Relaxed structures: WOBr2I2

The Br and I atoms of WOBr2I2 were arranged in different patterns on the sites that they share. All patterns used one cell of 12 atoms with 8 of these sites, and the atoms and the lattice relaxed.

WOBr2I2 (P-1), relaxed in r2SCAN+rVV10 (VASP):
{"group": "P-1", "cell": {"a": 3.785, "b": 6.883, "c": 7.09, "alpha": 89.44, "beta": 74.56, "gamma": 74.04}, "sites": [["Br", "2i", 0.0763, 0.681, 0.1668], ["I", "2i", 0.2812, 0.7884, 0.6485], ["O", "1d", 0.5, 0, 0], ["W", "1a", 0, 0, 0]]}

WOBr2I2 (P-1), relaxed in rev-vdW-DF2 (VASP):
{"group": "P-1", "cell": {"a": 3.799, "b": 6.858, "c": 7.052, "alpha": 82.44, "beta": 74.42, "gamma": 73.92}, "sites": [["Br", "2i", 0.2457, 0.6763, 0.8317], ["I", "2i", 0.0723, 0.2102, 0.6444], ["O", "1d", 0.5, 0, 0], ["W", "1a", 0, 0, 0]]}

WOBr2I2 (P-1), P-1 order with 71% unlike pairs, relaxed in rev-vdW-DF2 (VASP):
{"group": "P-1", "cell": {"a": 6.977, "b": 6.98, "c": 7.595, "alpha": 75.13, "beta": 74.99, "gamma": 86.2}, "sites": [["Br", "2i", 0.1807, 0.3225, 0.3784], ["Br", "2i", 0.323, 0.8201, 0.9649], ["I", "2i", 0.1948, 0.3493, 0.8746], ["I", "2i", 0.3494, 0.8048, 0.4622], ["O", "2i", 0.0005, 0.0015, 0.7495], ["W", "1a", 0, 0, 0], ["W", "1b", 0, 0, 0.5]]}

WOBr2I2 (P-1), P-1 order with 57% unlike pairs, relaxed in r2SCAN+rVV10 (VASP):
{"group": "P-1", "cell": {"a": 7.007, "b": 7.082, "c": 7.565, "alpha": 73.43, "beta": 74.69, "gamma": 85.38}, "sites": [["Br", "2i", 0.1843, 0.6812, 0.288], ["Br", "2i", 0.3222, 0.1758, 0.124], ["I", "2i", 0.1924, 0.6549, 0.7974], ["I", "2i", 0.3424, 0.1956, 0.613], ["O", "1a", 0, 0, 0], ["O", "1b", 0, 0, 0.5], ["W", "2i", 0.0022, 0.9997, 0.2495]]}

WOBr2I2 (P-1), P-1 order with 57% unlike pairs, relaxed in rev-vdW-DF2 (VASP):
{"group": "P-1", "cell": {"a": 6.976, "b": 7.042, "c": 7.596, "alpha": 73.34, "beta": 74.43, "gamma": 85.29}, "sites": [["Br", "2i", 0.1851, 0.6765, 0.288], ["Br", "2i", 0.3268, 0.177, 0.1223], ["I", "2i", 0.1925, 0.6503, 0.7984], ["I", "2i", 0.3468, 0.1954, 0.6114], ["O", "1a", 0, 0, 0], ["O", "1b", 0, 0, 0.5], ["W", "2i", 0.0028, 0.9996, 0.2493]]}
